Relaxed structures from a DFT study of W(CH3)Cl4 adsorbed on W(110)

They can include metastable forms and reference structures, such as a clean host or a free molecule. Learned potentials proposed many of the starting structures, and made any amorphous part.

A slab (CCl4H3W65), relaxed in rev-vdW-DF2 with the first 32 atoms held:
73
Lattice="10.9878 0 0 -3.6626 10.3594 0 0 0 25" pbc="T T F"
W 0 0 6
W 2.747 0 6
W 5.494 0 6
W 8.241 0 6
W -0.916 2.59 6
W 1.831 2.59 6
W 4.578 2.59 6
W 7.325 2.59 6
W -1.831 5.18 6
W 0.916 5.18 6
W 3.663 5.18 6
W 6.41 5.18 6
W -2.747 7.769 6
W 0 7.769 6
W 2.747 7.769 6
W 5.494 7.769 6
W 0.916 1.295 8.243
W 3.663 1.295 8.243
W 6.41 1.295 8.243
W 9.156 1.295 8.243
W 0 3.885 8.243
W 2.747 3.885 8.243
W 5.494 3.885 8.243
W 8.241 3.885 8.243
W -0.916 6.475 8.243
W 1.831 6.475 8.243
W 4.578 6.475 8.243
W 7.325 6.475 8.243
W -1.831 9.064 8.243
W 0.916 9.064 8.243
W 3.663 9.064 8.243
W 6.41 9.064 8.243
W 5.507 0.001 10.498
W 8.257 0.033 10.456
W -0.91 2.592 10.5
W 1.841 2.579 10.486
W 4.584 2.589 10.5
W 7.316 2.601 10.49
W 0.906 5.162 10.476
W 3.643 5.191 10.502
W 6.388 5.191 10.495
W 9.143 5.182 10.485
W 0.013 7.75 10.49
W -2.745 7.767 10.485
W 2.745 7.765 10.479
W 5.481 7.779 10.486
W -0.9 10.349 10.488
W -3.649 10.354 10.482
W 9.195 1.309 12.625
W 2.75 3.841 12.648
W -0.016 3.86 12.622
W -0.959 6.449 12.635
W 7.32 6.479 12.646
W -1.834 9.056 12.645
W 3.715 9.114 12.649
W 6.466 9.072 12.627
W 0.933 1.273 12.659
W 3.665 1.284 12.651
W 6.383 1.329 12.697
W 5.493 3.893 12.653
W 8.222 3.895 12.652
W 1.794 6.426 12.745
W 0.919 9.017 12.735
W 4.543 6.527 12.78
Cl 7.304 0.14 14.815
W 2.792 7.999 14.835
Cl 1.592 5.933 15.191
Cl 4.777 6.608 15.227
Cl 0.713 9.201 15.186
C 3.034 8.289 17.013
H 4.06 8.638 17.215
H 2.335 9.03 17.425
H 2.892 7.34 17.551

A slab (CCl4H3W65), relaxed in rev-vdW-DF2 with the first 32 atoms held:
73
Lattice="10.9878 0 0 -3.6626 10.3594 0 0 0 25" pbc="T T F"
W 0 0 6
W 2.747 0 6
W 5.494 0 6
W 8.241 0 6
W -0.916 2.59 6
W 1.831 2.59 6
W 4.578 2.59 6
W 7.325 2.59 6
W -1.831 5.18 6
W 0.916 5.18 6
W 3.663 5.18 6
W 6.41 5.18 6
W -2.747 7.769 6
W 0 7.769 6
W 2.747 7.769 6
W 5.494 7.769 6
W 0.916 1.295 8.243
W 3.663 1.295 8.243
W 6.41 1.295 8.243
W 9.156 1.295 8.243
W 0 3.885 8.243
W 2.747 3.885 8.243
W 5.494 3.885 8.243
W 8.241 3.885 8.243
W -0.916 6.475 8.243
W 1.831 6.475 8.243
W 4.578 6.475 8.243
W 7.325 6.475 8.243
W -1.831 9.064 8.243
W 0.916 9.064 8.243
W 3.663 9.064 8.243
W 6.41 9.064 8.243
W 2.737 0.011 10.482
W 5.494 0.007 10.499
W 10.985 0.001 10.485
W 1.816 2.601 10.488
W 4.565 2.596 10.486
W 7.312 2.575 10.476
W 10.049 2.595 10.491
W 0.912 5.193 10.498
W 3.66 5.185 10.5
W 6.427 5.165 10.502
W 9.153 5.176 10.479
W -2.733 7.761 10.486
W 0.026 7.796 10.456
W 2.76 7.764 10.49
W 5.511 7.753 10.495
W 4.585 10.347 10.485
W 9.147 1.246 12.635
W 0.908 1.29 12.645
W 6.391 1.271 12.622
W 5.452 3.873 12.648
W -0.887 6.541 12.649
W -1.842 9.12 12.627
W 0.916 9.106 12.625
W 6.415 9.061 12.646
W 3.636 1.304 12.658
W 8.207 3.834 12.745
W -0.046 3.873 12.736
W 2.735 3.884 12.651
W 1.873 6.461 12.697
W 4.586 6.477 12.652
W 3.679 9.05 12.652
W 7.386 6.459 12.78
W -1.63 5.301 14.836
Cl 0.447 6.934 14.815
Cl 7.809 3.481 15.192
Cl 0.196 3.742 15.187
Cl 7.384 6.709 15.227
C -1.436 5.632 17.011
H -1.453 6.716 17.211
H -0.502 5.224 17.423
H 8.706 5.181 17.552

A slab (CCl4H3W65), relaxed in rev-vdW-DF2 with the first 32 atoms held:
73
Lattice="10.9878 0 0 -3.6626 10.3594 0 0 0 25" pbc="T T F"
W 0 0 6
W 2.747 0 6
W 5.494 0 6
W 8.241 0 6
W -0.916 2.59 6
W 1.831 2.59 6
W 4.578 2.59 6
W 7.325 2.59 6
W -1.831 5.18 6
W 0.916 5.18 6
W 3.663 5.18 6
W 6.41 5.18 6
W -2.747 7.769 6
W 0 7.769 6
W 2.747 7.769 6
W 5.494 7.769 6
W 0.916 1.295 8.243
W 3.663 1.295 8.243
W 6.41 1.295 8.243
W 9.156 1.295 8.243
W 0 3.885 8.243
W 2.747 3.885 8.243
W 5.494 3.885 8.243
W 8.241 3.885 8.243
W -0.916 6.475 8.243
W 1.831 6.475 8.243
W 4.578 6.475 8.243
W 7.325 6.475 8.243
W -1.831 9.064 8.243
W 0.916 9.064 8.243
W 3.663 9.064 8.243
W 6.41 9.064 8.243
W 2.733 0.002 10.485
W 8.221 0.012 10.502
W 10.966 0.011 10.495
W 1.833 2.587 10.485
W 4.591 2.57 10.49
W 7.324 2.585 10.479
W 10.059 2.6 10.486
W -1.815 5.213 10.456
W 0.929 5.174 10.482
W 3.678 5.169 10.488
W 6.423 5.181 10.498
W 0.006 7.772 10.499
W 2.757 7.759 10.486
W 5.5 7.769 10.5
W 8.231 7.78 10.49
W 1.822 10.342 10.476
W 0.91 1.299 12.646
W 3.619 1.269 12.635
W 0.056 3.893 12.627
W 2.745 3.876 12.645
W 8.294 3.934 12.649
W -0.877 6.489 12.624
W 0.899 9.039 12.622
W 3.666 9.021 12.648
W 6.373 1.247 12.744
W 5.498 3.837 12.735
W 1.849 6.453 12.658
W 4.581 6.463 12.651
W 7.299 6.509 12.697
W -1.85 9.075 12.652
W 6.409 9.072 12.653
W 9.121 1.347 12.781
W 7.369 2.82 14.836
Cl 8.218 5.318 14.817
Cl 6.171 0.752 15.19
Cl 9.355 1.429 15.227
Cl 5.29 4.021 15.185
C 7.61 3.108 17.014
H 8.64 3.444 17.221
H 6.918 3.857 17.423
H 7.456 2.16 17.551

A slab (CCl4H3W65), relaxed in rev-vdW-DF2 with the first 32 atoms held:
73
Lattice="10.9878 0 0 -3.6626 10.3594 0 0 0 25" pbc="T T F"
W 0 0 6
W 2.747 0 6
W 5.494 0 6
W 8.241 0 6
W -0.916 2.59 6
W 1.831 2.59 6
W 4.578 2.59 6
W 7.325 2.59 6
W -1.831 5.18 6
W 0.916 5.18 6
W 3.663 5.18 6
W 6.41 5.18 6
W -2.747 7.769 6
W 0 7.769 6
W 2.747 7.769 6
W 5.494 7.769 6
W 0.916 1.295 8.243
W 3.663 1.295 8.243
W 6.41 1.295 8.243
W 9.156 1.295 8.243
W 0 3.885 8.243
W 2.747 3.885 8.243
W 5.494 3.885 8.243
W 8.241 3.885 8.243
W -0.916 6.475 8.243
W 1.831 6.475 8.243
W 4.578 6.475 8.243
W 7.325 6.475 8.243
W -1.831 9.064 8.243
W 0.916 9.064 8.243
W 3.663 9.064 8.243
W 6.41 9.064 8.243
W 2.743 0.002 10.482
W -0.911 2.608 10.467
W 1.836 2.588 10.482
W 4.575 2.597 10.486
W 7.339 2.591 10.495
W 0.921 5.186 10.491
W 3.673 5.178 10.491
W 6.425 5.171 10.509
W 9.153 5.182 10.489
W -0.005 7.763 10.491
W 2.751 7.767 10.489
W 5.479 7.777 10.508
W 8.231 7.771 10.491
W 1.827 10.341 10.467
W -3.659 10.352 10.487
W 4.565 10.357 10.495
W 6.361 1.276 12.631
W 9.206 1.313 12.634
W 0.021 3.906 12.624
W -0.919 6.481 12.648
W 1.836 6.468 12.648
W 0.896 9.043 12.624
W 0.968 1.304 12.659
W 3.611 1.285 12.658
W 2.723 3.891 12.658
W 5.43 3.903 12.682
W 4.569 6.473 12.657
W 7.335 6.477 12.657
W 6.473 9.045 12.683
W -1.806 9.057 12.658
W 8.257 3.869 12.784
W 3.649 9.081 12.784
Cl 10.154 0.423 14.819
W 7.789 1.302 14.823
Cl 5.421 2.152 14.826
Cl 8.385 3.65 15.227
Cl 3.519 9.316 15.224
C 7.838 1.344 17.052
H 8.847 1.627 17.391
H 7.127 2.097 17.426
H 7.578 0.374 17.497

A slab (CCl4H3W65), relaxed in rev-vdW-DF2 with the first 32 atoms held:
73
Lattice="10.9878 0 0 -3.6626 10.3594 0 0 0 25" pbc="T T F"
W 0 0 6
W 2.747 0 6
W 5.494 0 6
W 8.241 0 6
W -0.916 2.59 6
W 1.831 2.59 6
W 4.578 2.59 6
W 7.325 2.59 6
W -1.831 5.18 6
W 0.916 5.18 6
W 3.663 5.18 6
W 6.41 5.18 6
W -2.747 7.769 6
W 0 7.769 6
W 2.747 7.769 6
W 5.494 7.769 6
W 0.916 1.295 8.243
W 3.663 1.295 8.243
W 6.41 1.295 8.243
W 9.156 1.295 8.243
W 0 3.885 8.243
W 2.747 3.885 8.243
W 5.494 3.885 8.243
W 8.241 3.885 8.243
W -0.916 6.475 8.243
W 1.831 6.475 8.243
W 4.578 6.475 8.243
W 7.325 6.475 8.243
W -1.831 9.064 8.243
W 0.916 9.064 8.243
W 3.663 9.064 8.243
W 6.41 9.064 8.243
W 2.745 0.007 10.494
W 10.977 0.006 10.495
W -0.911 2.583 10.488
W 1.821 2.597 10.491
W 4.57 2.593 10.486
W 7.303 2.568 10.459
W -1.832 5.204 10.496
W 0.909 5.184 10.5
W 3.681 5.169 10.498
W 6.425 5.162 10.491
W -2.735 7.778 10.48
W 0.002 7.776 10.487
W 2.749 7.767 10.482
W 5.502 7.765 10.489
W 4.586 10.348 10.484
W 1.825 10.352 10.492
W 3.652 1.31 12.649
W 6.372 1.26 12.611
W 8.214 3.778 12.605
W 1.843 6.492 12.631
W 4.556 6.502 12.625
W -1.814 9.075 12.634
W 3.66 9.057 12.649
W 0.916 1.322 12.663
W 9.193 1.265 12.711
W 0.053 3.887 12.688
W 2.751 3.891 12.653
W -0.956 6.488 12.737
W 7.342 6.513 12.716
W 0.911 9.052 12.652
W 6.394 9.098 12.67
W 5.494 3.91 12.789
W 7.786 4.938 14.84
Cl 8.458 2.487 14.896
Cl -0.647 5.245 14.894
Cl 6.884 7.191 15.14
Cl 5.558 4.088 15.269
C 8.15 4.917 17.02
H 8.693 5.837 17.294
H 8.739 4.051 17.354
H 7.191 4.92 17.562
